Relaxed structures: Pb2Ti3O8

In Pb2Ti3O8, one Pb atom in 4 was replaced by Ga or Sb. All runs used one cell of 26 atoms, in which the atoms and the lattice relaxed.

Pb2Ti3O8 (P-1), relaxed in HSE06:
{"group": "P-1", "cell": {"a": 5.13, "b": 5.976, "c": 7.057, "alpha": 115.04, "beta": 107.86, "gamma": 90.0}, "sites": [["O", "2i", 0.1085, 0.685, 0.829], ["O", "2i", 0.1085, 0.1439, 0.8289], ["O", "2i", 0.3964, 0.0818, 0.1637], ["O", "2i", 0.4592, 0.5922, 0.1845], ["Pb", "2i", 0.1582, 0.6934, 0.3868], ["Ti", "1a", 0, 0, 0], ["Ti", "2i", 0.5, 0.7429, 0]]}

Pb2Ti3O8 (P-1), relaxed in PBEsol:
{"group": "P-1", "cell": {"a": 5.129, "b": 6.009, "c": 6.76, "alpha": 63.62, "beta": 72.45, "gamma": 90.0}, "sites": [["O", "2i", 0.1097, 0.1338, 0.1838], ["O", "2i", 0.1097, 0.6825, 0.1836], ["O", "2i", 0.3974, 0.088, 0.8239], ["O", "2i", 0.4629, 0.5979, 0.8041], ["Pb", "2i", 0.1635, 0.7092, 0.5814], ["Ti", "1a", 0, 0, 0], ["Ti", "2i", 0.5, 0.2595, 0.0001]]}

Pb2Ti3O8 (P-1), relaxed in r2SCAN:
{"group": "P-1", "cell": {"a": 5.145, "b": 6.006, "c": 6.895, "alpha": 64.19, "beta": 72.3, "gamma": 90.0}, "sites": [["O", "2i", 0.1089, 0.139, 0.178], ["O", "2i", 0.1089, 0.683, 0.178], ["O", "2i", 0.397, 0.0854, 0.829], ["O", "2i", 0.4614, 0.5958, 0.8083], ["Pb", "2i", 0.1612, 0.7022, 0.5954], ["Ti", "1a", 0, 0, 0], ["Ti", "2i", 0.5, 0.2583, 0.0001]]}

Pb2Ti3O8 (P-1), relaxed in r2SCAN+rVV10:
{"group": "P-1", "cell": {"a": 5.132, "b": 5.999, "c": 6.8, "alpha": 63.84, "beta": 72.37, "gamma": 90.0}, "sites": [["O", "2i", 0.1091, 0.1366, 0.1812], ["O", "2i", 0.1091, 0.6822, 0.1811], ["O", "2i", 0.3974, 0.0874, 0.8252], ["O", "2i", 0.4636, 0.5978, 0.8044], ["Pb", "2i", 0.1632, 0.7068, 0.5862], ["Ti", "1a", 0, 0, 0], ["Ti", "2i", 0.5, 0.2591, 0.0001]]}

Ga substituting for Pb in Pb2Ti3O8 (P-1), 1 in 4, spin-polarized, relaxed in HSE06:
26
Lattice="6.2302 -2.9041 0.0866 4.54 3.0086 4.9361 -1.819 -5.9597 4.8631" pbc="T T T"
O 6.551 -2.963 1.965
O 0.344 -3.022 2.204
Ti 5.295 -1.396 2.404
Ti 5.413 -4.408 2.569
O 3.959 0.18 2.753
O 4.039 -3.028 2.983
Pb 2.184 -5.93 4.052
O -0.519 -4.614 4.357
O 5.741 -4.179 4.431
O 5.75 1.585 4.385
O 5.342 -1.288 4.465
Ga 3.744 -0.069 4.574
Ti -1.8 -5.945 4.851
Ti 4.324 -2.992 4.89
O 3 -7.588 5.403
O 3.048 -4.283 5.42
O 3.006 -1.521 5.444
O 9.508 -1.407 5.489
Pb 6.846 -0.062 5.735
Pb 6.701 -5.814 5.781
O 4.734 -2.951 6.804
O 4.778 -5.843 7.119
Ti 3.554 -4.487 7.331
Ti 3.557 -1.409 7.424
O 8.64 -2.855 7.73
O 2.335 -2.862 7.874

Ga substituting for Pb in Pb2Ti3O8 (P-1), 1 in 4, spin-polarized, relaxed in PBEsol:
26
Lattice="6.0818 -2.9029 0.0763 4.4058 2.9683 4.9097 -1.7755 -5.9402 4.8839" pbc="T T T"
O 6.413 -2.888 1.985
O 0.392 -3.011 2.176
Ti 5.181 -1.432 2.386
Ti 5.281 -4.443 2.58
O 3.814 0.092 2.721
O 3.92 -2.972 2.949
Pb 1.98 -5.929 4.031
O -0.437 -4.599 4.365
O 5.631 -4.183 4.423
O 5.217 -1.321 4.428
O 5.648 1.562 4.354
Ga 3.648 -0.101 4.57
Ti -1.741 -5.919 4.872
Ti 4.217 -3.015 4.891
O 2.875 -4.267 5.417
O 2.87 -1.544 5.446
O 2.878 -7.554 5.454
O 9.235 -1.424 5.453
Pb 6.792 -0.124 5.722
Pb 6.627 -5.785 5.809
O 4.646 -2.978 6.798
O 4.619 -5.915 7.113
Ti 3.403 -4.47 7.329
Ti 3.457 -1.414 7.41
O 8.361 -2.856 7.7
O 2.201 -2.887 7.878

Ga substituting for Pb in Pb2Ti3O8 (P-1), 1 in 4, spin-polarized, relaxed in r2SCAN:
26
Lattice="6.1502 -2.8913 0.0731 4.471 2.995 4.9276 -1.8184 -5.9587 4.8954" pbc="T T T"
O 6.496 -2.911 1.974
O 0.368 -3.034 2.207
Ti 5.231 -1.41 2.39
Ti 5.342 -4.396 2.575
O 3.872 0.132 2.737
O 3.961 -2.978 2.963
Pb 2.053 -5.931 4.048
O -0.491 -4.6 4.382
O 5.673 -4.168 4.435
O 5.701 1.576 4.367
O 5.258 -1.296 4.451
Ga 3.676 -0.082 4.571
Ti -1.774 -5.932 4.89
Ti 4.248 -2.997 4.901
O 2.939 -4.281 5.424
O 2.906 -7.567 5.454
O 2.917 -1.521 5.455
O 9.37 -1.402 5.471
Pb 6.813 -0.096 5.732
Pb 6.644 -5.788 5.816
O 4.672 -2.976 6.809
O 4.671 -5.904 7.142
Ti 3.45 -4.478 7.349
Ti 3.49 -1.391 7.432
O 8.475 -2.84 7.728
O 2.256 -2.878 7.894

Ga substituting for Pb in Pb2Ti3O8 (P-1), 1 in 4, spin-polarized, relaxed in r2SCAN+rVV10:
26
Lattice="6.0701 -2.8802 0.0518 4.3996 2.9909 4.8985 -1.8154 -5.9444 4.8866" pbc="T T T"
O 6.421 -2.892 1.951
O 0.375 -3.025 2.215
Ti 5.149 -1.39 2.369
Ti 5.287 -4.388 2.556
O 3.777 0.138 2.708
O 3.886 -2.975 2.934
Pb 1.976 -5.921 4.006
O 5.626 1.581 4.339
O -0.487 -4.594 4.37
O 5.613 -4.14 4.406
O 5.159 -1.286 4.419
Ga 3.574 -0.082 4.536
Ti -1.764 -5.927 4.881
Ti 4.181 -2.985 4.865
O 2.834 -7.545 5.427
O 2.872 -4.272 5.393
O 2.828 -1.518 5.427
O 9.217 -1.389 5.421
Pb 6.754 -0.107 5.691
Pb 6.573 -5.771 5.796
O 4.6 -2.956 6.774
O 4.607 -5.888 7.133
Ti 3.374 -4.475 7.304
Ti 3.42 -1.389 7.4
O 8.339 -2.813 7.665
O 2.174 -2.859 7.862

Sb substituting for Pb in Pb2Ti3O8 (P-1), 1 in 4, spin-polarized, relaxed in HSE06:
26
Lattice="6.5139 -2.9824 0.1079 4.6967 2.9622 4.9001 -1.8064 -5.9627 4.8182" pbc="T T T"
O 6.783 -3.013 2.006
O 0.373 -2.968 2.248
Ti 5.648 -1.447 2.503
Ti 5.614 -4.525 2.554
O 4.228 -0.086 2.854
O 4.356 -3.064 2.983
Pb 2.527 -5.98 4.081
Sb 2.76 -0.027 4.2
O -0.499 -4.574 4.329
O 5.959 -4.384 4.426
O 5.955 -1.632 4.397
O 5.989 1.628 4.414
Ti 4.698 -3.024 4.87
O 3.387 -1.513 5.324
O 3.381 -7.581 5.437
O 3.347 -4.34 5.402
O 9.938 -1.514 5.414
Pb 6.88 -0.019 5.688
Pb 6.925 -5.949 5.771
O 5.012 -2.894 6.774
O 5.087 -6.057 7.118
Ti 3.769 -4.503 7.307
Ti 3.834 -1.477 7.355
O 9.064 -2.994 7.58
O 2.52 -2.88 7.821
Ti 2.908 -2.968 9.687

Sb substituting for Pb in Pb2Ti3O8 (P-1), 1 in 4, spin-polarized, relaxed in PBEsol:
26
Lattice="6.1462 -2.9688 0.036 4.3867 2.9667 4.8631 -1.7557 -5.9315 4.8234" pbc="T T T"
O 6.483 -2.984 1.932
O 0.419 -2.969 2.238
Ti 5.275 -1.468 2.444
Ti 5.292 -4.512 2.488
O 3.91 -0.002 2.793
O 3.995 -3.014 2.925
Pb 2.129 -5.931 4.016
Sb 2.41 0.004 4.154
O -0.443 -4.558 4.314
O 5.656 -1.637 4.336
O 5.716 1.65 4.336
O 5.652 -4.356 4.352
Ti -1.73 -5.889 4.804
Ti 4.398 -3.005 4.822
O 3.07 -1.507 5.292
O 9.255 -1.471 5.321
O 3.035 -7.563 5.383
O 3 -4.291 5.399
Pb 6.638 -0.018 5.648
Pb 6.664 -5.918 5.731
O 4.728 -2.953 6.748
O 4.748 -5.933 7.075
Ti 3.507 -4.47 7.268
Ti 3.522 -1.414 7.307
O 8.388 -2.969 7.461
O 2.244 -2.923 7.769

Sb substituting for Pb in Pb2Ti3O8 (P-1), 1 in 4, spin-polarized, relaxed in r2SCAN:
26
Lattice="6.3344 -2.974 0.0622 4.5382 2.9651 4.889 -1.7867 -5.9374 4.828" pbc="T T T"
O 6.643 -3.011 1.951
O 0.397 -2.969 2.25
Ti 5.468 -4.494 2.52
Ti 5.434 -1.428 2.46
O 4.041 -0.007 2.834
O 4.166 -3.048 2.955
Pb 2.328 -5.946 4.033
Sb 2.563 -0.002 4.194
O -0.476 -4.559 4.329
O 5.81 -4.365 4.393
O 5.792 -1.618 4.374
O 5.843 1.623 4.375
Ti -1.757 -5.909 4.805
Ti 4.552 -3.001 4.848
O 3.225 -1.5 5.312
O 3.202 -7.552 5.399
O 3.172 -4.327 5.41
O 9.587 -1.49 5.366
Pb 6.764 -0.018 5.678
Pb 6.812 -5.93 5.757
O 4.858 -2.935 6.772
O 4.948 -5.943 7.107
Ti 3.642 -4.512 7.286
Ti 3.667 -1.44 7.342
O 8.726 -2.982 7.522
O 2.382 -2.905 7.796

Sb substituting for Pb in Pb2Ti3O8 (P-1), 1 in 4, spin-polarized, relaxed in r2SCAN+rVV10:
26
Lattice="6.2107 -2.9694 0.0392 4.4319 2.9598 4.8604 -1.7684 -5.926 4.821" pbc="T T T"
O 6.535 -3.006 1.927
O 0.408 -2.964 2.255
Ti 5.318 -1.423 2.437
Ti 5.358 -4.489 2.492
O 3.923 -0.005 2.808
O 4.046 -3.044 2.926
Pb 2.21 -5.935 3.997
Sb 2.442 0.001 4.166
O -0.458 -4.553 4.317
O 5.681 -1.619 4.343
O 5.739 1.627 4.344
O 5.695 -4.356 4.358
Ti -1.738 -5.895 4.798
Ti 4.444 -2.997 4.819
O 3.118 -1.499 5.282
O 9.361 -1.485 5.314
O 3.098 -7.544 5.374
O 3.063 -4.315 5.388
Pb 6.671 -0.02 5.65
Pb 6.721 -5.918 5.728
O 4.762 -2.928 6.739
O 4.855 -5.932 7.086
Ti 3.544 -4.516 7.257
Ti 3.571 -1.434 7.306
O 8.508 -2.976 7.453
O 2.283 -2.895 7.763
